Relaxed crystal structures

Li3Co4Al5 (P4/mmm), relaxed in r2SCAN:
{"group": "P4/mmm", "cell": {"a": 2.84, "c": 19.847}, "sites": [["Al", "1a", 0, 0, 0], ["Co", "2h", 0.5, 0.5, 0.0713], ["Al", "2g", 0, 0, 0.1428], ["Co", "2h", 0.5, 0.5, 0.2155], ["Al", "2g", 0, 0, 0.2857], ["Li", "2h", 0.5, 0.5, 0.3846], ["Li", "1b", 0, 0, 0.5]]}

KCo3Al6Si2 (P4mm), relaxed in r2SCAN:
{"group": "P4mm", "cell": {"a": 4.045, "c": 11.301}, "sites": [["K", "1a", 0, 0, 0], ["Si", "1b", 0.5, 0.5, 0.1145], ["Al", "2c", 0.5, 0, 0.2545], ["Co", "1a", 0, 0, 0.3842], ["Co", "1b", 0.5, 0.5, 0.3784], ["Al", "2c", 0.5, 0, 0.5076], ["Co", "1a", 0, 0, 0.6283], ["Al", "2c", 0.5, 0, 0.7502], ["Si", "1b", 0.5, 0.5, 0.8903]]}

KCo3Al6P2 (P4mm), no spin, relaxed in r2SCAN:
{"group": "P4mm", "cell": {"a": 3.917, "c": 12.885}, "sites": [["K", "1a", 0, 0, 0], ["P", "1b", 0.5, 0.5, 0.1621], ["Al", "2c", 0.5, 0, 0.2804], ["Co", "1a", 0, 0, 0.3957], ["Co", "1b", 0.5, 0.5, 0.3908], ["Al", "2c", 0.5, 0, 0.5078], ["Co", "1a", 0, 0, 0.6153], ["Al", "2c", 0.5, 0, 0.7244], ["P", "1b", 0.5, 0.5, 0.8423]]}

NaLi5Co8Al10 (P4mm), relaxed in r2SCAN:
{"group": "P4mm", "cell": {"a": 4.003, "c": 21.498}, "sites": [["Al", "1a", 0, 0, 0.0001], ["Al", "1b", 0.5, 0.5, 0], ["Co", "2c", 0.5, 0, 0.066], ["Co", "2c", 0.5, 0, 0.9341], ["Al", "1a", 0, 0, 0.1323], ["Al", "1b", 0.5, 0.5, 0.1321], ["Al", "1a", 0, 0, 0.868], ["Al", "1b", 0.5, 0.5, 0.8678], ["Co", "2c", 0.5, 0, 0.1992], ["Co", "2c", 0.5, 0, 0.8007], ["Al", "1a", 0, 0, 0.2655], ["Al", "1b", 0.5, 0.5, 0.2645], ["Al", "1a", 0, 0, 0.736], ["Al", "1b", 0.5, 0.5, 0.7345], ["Li", "2c", 0.5, 0, 0.357], ["Li", "2c", 0.5, 0, 0.6432], ["Na", "1a", 0, 0, 0.4771], ["Li", "1b", 0.5, 0.5, 0.542]]}

NaLi5Co8Al10 (P4mm), relaxed in PBEsol:
{"group": "P4mm", "cell": {"a": 3.953, "c": 21.859}, "sites": [["Al", "1a", 0, 0, 0], ["Al", "1b", 0.5, 0.5, 0], ["Co", "2c", 0.5, 0, 0.0653], ["Co", "2c", 0.5, 0, 0.9348], ["Al", "1a", 0, 0, 0.1312], ["Al", "1b", 0.5, 0.5, 0.1312], ["Al", "1a", 0, 0, 0.8689], ["Al", "1b", 0.5, 0.5, 0.8688], ["Co", "2c", 0.5, 0, 0.1971], ["Co", "2c", 0.5, 0, 0.8028], ["Al", "1a", 0, 0, 0.2641], ["Al", "1b", 0.5, 0.5, 0.2636], ["Al", "1a", 0, 0, 0.7366], ["Al", "1b", 0.5, 0.5, 0.7357], ["Li", "2c", 0.5, 0, 0.3557], ["Li", "2c", 0.5, 0, 0.6442], ["Na", "1a", 0, 0, 0.4758], ["Li", "1b", 0.5, 0.5, 0.5431]]}

NaLi8Co12Al15 (Cmmm), relaxed in r2SCAN:
{"group": "Cmmm", "cell": {"a": 4.021, "b": 12.064, "c": 20.262}, "sites": [["Na", "2a", 0, 0, 0], ["Li", "4i", 0, 0.3256, 0], ["Li", "4l", 0, 0.5, 0.1245], ["Li", "8n", 0, 0.1687, 0.1222], ["Co", "4l", 0, 0.5, 0.2891], ["Co", "4l", 0, 0.5, 0.4302], ["Co", "8n", 0, 0.1668, 0.289], ["Co", "8n", 0, 0.1667, 0.4302], ["Al", "2d", 0, 0, 0.5], ["Al", "4j", 0, 0.3333, 0.5], ["Al", "4k", 0, 0, 0.2201], ["Al", "4k", 0, 0, 0.3602], ["Al", "8n", 0, 0.3334, 0.3603], ["Al", "8n", 0, 0.3336, 0.2204]]}

NaLi6CaCo10Al12 (P4mm), relaxed in r2SCAN:
{"group": "P4mm", "cell": {"a": 3.997, "c": 29.484}, "sites": [["Co", "2c", 0.5, 0, 0], ["Al", "1a", 0, 0, 0.0481], ["Al", "1b", 0.5, 0.5, 0.0481], ["Al", "1a", 0, 0, 0.9518], ["Al", "1b", 0.5, 0.5, 0.9518], ["Co", "2c", 0.5, 0, 0.0962], ["Co", "2c", 0.5, 0, 0.9038], ["Al", "1a", 0, 0, 0.1445], ["Al", "1b", 0.5, 0.5, 0.1445], ["Al", "1a", 0, 0, 0.8554], ["Al", "1b", 0.5, 0.5, 0.8553], ["Co", "2c", 0.5, 0, 0.1933], ["Co", "2c", 0.5, 0, 0.8063], ["Al", "1a", 0, 0, 0.2413], ["Al", "1b", 0.5, 0.5, 0.2411], ["Al", "1a", 0, 0, 0.7591], ["Al", "1b", 0.5, 0.5, 0.7583], ["Li", "2c", 0.5, 0, 0.3075], ["Li", "2c", 0.5, 0, 0.6915], ["Na", "1a", 0, 0, 0.4023], ["Li", "2c", 0.5, 0, 0.4978], ["Ca", "1b", 0.5, 0.5, 0.5939]]}

Li7SrCo10Al12 (Amm2), relaxed in r2SCAN:
{"group": "Amm2", "cell": {"a": 4.039, "b": 4.04, "c": 54.368}, "sites": [["Co", "2b", 0.5, 0, 0], ["Co", "2a", 0, 0, 0.5], ["Al", "2a", 0, 0, 0.0257], ["Al", "2b", 0.5, 0, 0.5257], ["Al", "2a", 0, 0, 0.9743], ["Al", "2b", 0.5, 0, 0.4743], ["Co", "2b", 0.5, 0, 0.0515], ["Co", "2a", 0, 0, 0.5515], ["Co", "2b", 0.5, 0, 0.9485], ["Co", "2a", 0, 0, 0.4485], ["Al", "2a", 0, 0, 0.0774], ["Al", "2b", 0.5, 0, 0.5774], ["Al", "2a", 0, 0, 0.9226], ["Al", "2b", 0.5, 0, 0.4225], ["Co", "2b", 0.5, 0, 0.1035], ["Co", "2a", 0, 0, 0.6034], ["Co", "2b", 0.5, 0, 0.8966], ["Co", "2a", 0, 0, 0.3966], ["Al", "2a", 0, 0, 0.1285], ["Al", "2b", 0.5, 0, 0.6286], ["Al", "2a", 0, 0, 0.8717], ["Al", "2b", 0.5, 0, 0.3711], ["Li", "2b", 0.5, 0, 0.1631], ["Li", "2a", 0, 0, 0.6639], ["Li", "2b", 0.5, 0, 0.8361], ["Li", "2a", 0, 0, 0.3361], ["Li", "2a", 0, 0, 0.2045], ["Li", "2b", 0.5, 0, 0.7045], ["Li", "2a", 0, 0, 0.7425], ["Sr", "2b", 0.5, 0, 0.2799]]}

Li7BaCo10Al12 (Amm2), relaxed in r2SCAN:
{"group": "Amm2", "cell": {"a": 4.024, "b": 4.024, "c": 56.334}, "sites": [["Co", "2b", 0.5, 0, 0], ["Co", "2a", 0, 0, 0.5], ["Al", "2a", 0, 0, 0.0249], ["Al", "2b", 0.5, 0, 0.5248], ["Al", "2a", 0, 0, 0.9752], ["Al", "2b", 0.5, 0, 0.4751], ["Co", "2b", 0.5, 0, 0.0498], ["Co", "2a", 0, 0, 0.5498], ["Co", "2b", 0.5, 0, 0.9502], ["Co", "2a", 0, 0, 0.4502], ["Al", "2a", 0, 0, 0.0752], ["Al", "2b", 0.5, 0, 0.5752], ["Al", "2a", 0, 0, 0.9248], ["Al", "2b", 0.5, 0, 0.4247], ["Co", "2b", 0.5, 0, 0.1002], ["Co", "2a", 0, 0, 0.6002], ["Co", "2b", 0.5, 0, 0.8998], ["Co", "2a", 0, 0, 0.3998], ["Al", "2a", 0, 0, 0.1247], ["Al", "2b", 0.5, 0, 0.6247], ["Al", "2a", 0, 0, 0.8754], ["Al", "2b", 0.5, 0, 0.3749], ["Li", "2b", 0.5, 0, 0.1586], ["Li", "2a", 0, 0, 0.6592], ["Li", "2b", 0.5, 0, 0.8406], ["Li", "2a", 0, 0, 0.3405], ["Li", "2a", 0, 0, 0.199], ["Li", "2b", 0.5, 0, 0.6991], ["Li", "2a", 0, 0, 0.7381], ["Ba", "2b", 0.5, 0, 0.2822]]}

Li7SrCo10Al12 (Amm2), relaxed in r2SCAN:
{"group": "Amm2", "cell": {"a": 4.023, "b": 4.023, "c": 55.453}, "sites": [["Co", "2b", 0.5, 0, 0], ["Co", "2a", 0, 0, 0.5], ["Al", "2a", 0, 0, 0.0253], ["Al", "2b", 0.5, 0, 0.5252], ["Al", "2a", 0, 0, 0.9747], ["Al", "2b", 0.5, 0, 0.4747], ["Co", "2b", 0.5, 0, 0.0506], ["Co", "2a", 0, 0, 0.5506], ["Co", "2b", 0.5, 0, 0.9494], ["Co", "2a", 0, 0, 0.4494], ["Al", "2a", 0, 0, 0.0765], ["Al", "2b", 0.5, 0, 0.5764], ["Al", "2a", 0, 0, 0.9237], ["Al", "2b", 0.5, 0, 0.4237], ["Co", "2b", 0.5, 0, 0.1019], ["Co", "2a", 0, 0, 0.6019], ["Co", "2b", 0.5, 0, 0.8982], ["Co", "2a", 0, 0, 0.3982], ["Al", "2a", 0, 0, 0.1272], ["Al", "2b", 0.5, 0, 0.6267], ["Al", "2a", 0, 0, 0.8733], ["Al", "2b", 0.5, 0, 0.3733], ["Li", "2b", 0.5, 0, 0.1619], ["Li", "2a", 0, 0, 0.6618], ["Li", "2b", 0.5, 0, 0.8385], ["Li", "2a", 0, 0, 0.3392], ["Li", "2a", 0, 0, 0.2], ["Sr", "2b", 0.5, 0, 0.7413], ["Li", "2b", 0.5, 0, 0.2978], ["Li", "2a", 0, 0, 0.7978]]}

Li7CaCo10Al12 (Amm2), relaxed in r2SCAN:
{"group": "Amm2", "cell": {"a": 4.012, "b": 4.012, "c": 54.291}, "sites": [["Co", "2b", 0.5, 0, 0], ["Co", "2a", 0, 0, 0.5], ["Al", "2a", 0, 0, 0.0261], ["Al", "2b", 0.5, 0, 0.5261], ["Al", "2a", 0, 0, 0.974], ["Al", "2b", 0.5, 0, 0.474], ["Co", "2b", 0.5, 0, 0.0522], ["Co", "2a", 0, 0, 0.5521], ["Co", "2b", 0.5, 0, 0.9479], ["Co", "2a", 0, 0, 0.4479], ["Al", "2a", 0, 0, 0.0784], ["Al", "2b", 0.5, 0, 0.5784], ["Al", "2a", 0, 0, 0.9217], ["Al", "2b", 0.5, 0, 0.4217], ["Co", "2b", 0.5, 0, 0.1054], ["Co", "2a", 0, 0, 0.6045], ["Co", "2b", 0.5, 0, 0.8951], ["Co", "2a", 0, 0, 0.3951], ["Al", "2a", 0, 0, 0.1309], ["Al", "2b", 0.5, 0, 0.6309], ["Al", "2a", 0, 0, 0.8695], ["Al", "2b", 0.5, 0, 0.3694], ["Ca", "2b", 0.5, 0, 0.1782], ["Li", "2a", 0, 0, 0.709], ["Li", "2a", 0, 0, 0.2476], ["Li", "2b", 0.5, 0, 0.7476], ["Li", "2b", 0.5, 0, 0.2919], ["Li", "2a", 0, 0, 0.7905], ["Li", "2b", 0.5, 0, 0.8336], ["Li", "2a", 0, 0, 0.3337]]}

Li7SrCo10Al12 (P4/nmm), relaxed in r2SCAN:
{"group": "P4/nmm", "origin": 1, "cell": {"a": 4.024, "c": 54.566}, "sites": [["Li", "2a", 0, 0, 0], ["Li", "2c", 0, 0.5, 0.042], ["Li", "2c", 0, 0.5, 0.958], ["Al", "4f", 0, 0, 0.0776], ["Co", "2c", 0, 0.5, 0.1029], ["Co", "2c", 0, 0.5, 0.8971], ["Al", "4f", 0, 0, 0.1288], ["Co", "2c", 0, 0.5, 0.155], ["Co", "2c", 0, 0.5, 0.845], ["Al", "4f", 0, 0, 0.1808], ["Co", "2c", 0, 0.5, 0.2065], ["Co", "2c", 0, 0.5, 0.7935], ["Al", "4f", 0, 0, 0.2322], ["Co", "2c", 0, 0.5, 0.2579], ["Co", "2c", 0, 0.5, 0.7421], ["Al", "4f", 0, 0, 0.2841], ["Co", "2c", 0, 0.5, 0.3099], ["Co", "2c", 0, 0.5, 0.6901], ["Al", "4f", 0, 0, 0.3353], ["Li", "2c", 0, 0.5, 0.3708], ["Li", "2c", 0, 0.5, 0.6294], ["Li", "4f", 0, 0, 0.4129], ["Sr", "2c", 0, 0.5, 0.4692]]}
